Crystal record: NaBe4Bi3 (R-3m)

This crystal was modelled from NaBe4As3 (R-3m; itself a constructed crystal) by replacing As by Bi.

How was it computed?
VASP relaxed the cell in r2SCAN, with PBE PAW potentials (Be, Na_pv, Bi_d), a 450 eV cutoff, Gaussian smearing of 0.1 eV. A copy was also relaxed with PBEsol (VASP), the machine-learned potential SevenNet-l3i5 and SCAN+rVV10 (VASP).

Computing times, on virtual CPUs of a shared Intel Xeon server
Method | k-points | One run
r2SCAN (VASP) | 10×10×10 | 5.7 min on 2 CPUs
PBEsol (VASP) | 10×10×10 | 2.2 min on 2 CPUs
SCAN (VASP) | 10×10×10 | 7 min on 4 CPUs
SCAN+rVV10 (VASP) | 10×10×10 | 2.5 min on 6 CPUs
HSE06 (VASP) | 10×10×10 | 2.3 h on 16 CPUs
SevenNet-l3i5 | n/a | under 1 s on 1 CPU
One run is the wall time to compute the 8-atom cell from scratch, at fixed geometry with those k-points, plus any analysis of its bands, orbitals and charges, which differs between methods. HSE06 (VASP) takes its exact exchange from every second k-point along each axis.

A machine-learned potential finds that this structure, once disturbed, distorts and gains at least 64 meV per atom. SCAN+rVV10 is the meta-GGA SCAN with nonlocal correlation for dispersion forces. The density of states is a broadened average over interpolated bands, and can be 20% or more from the value at the Fermi level itself.

Where are the atoms?
The crystal is trigonal (R-3m). Its primitive cell in extended XYZ format, in Å:
8
Lattice="-4.1978 0 0 2.0989 -3.6354 0 2.0989 1.2118 11.4637" pbc="T T T"
Be 0 0 6.848
Be 0 -2.424 4.615
Be -2.099 -1.212 2.971
Be 2.099 -1.212 8.493
Na 0 0 0
Bi 2.099 -1.212 5.732
Bi 0 0 9.297
Bi 0 -2.424 2.167

What does the calculation predict?
Property | Method and value
Formation energy (eV/atom) | r2SCAN gives 0.290, PBEsol gives 0.338, SevenNet-l3i5 gives 0.411, SCAN+rVV10 gives 0.295
Volume per atom (Å³) | r2SCAN gives 21.87, PBEsol gives 21.45, SevenNet-l3i5 gives 21.38, SCAN+rVV10 gives 21.40
Bulk modulus (GPa) | SevenNet-l3i5 gives 41
Density of states at E_F (states/eV per atom) | r2SCAN gives 0.11, PBEsol gives 0.15, SCAN+rVV10 gives 0.12

It has no band gap in r2SCAN, and the states at the Fermi level are mainly Bi p and Be s. It has none in HSE06 either.

What is known of its stability?
At 0 K, SevenNet-l3i5 finds no imaginary vibration in a supercell of 32 atoms. In r2SCAN it is unstable against its elements.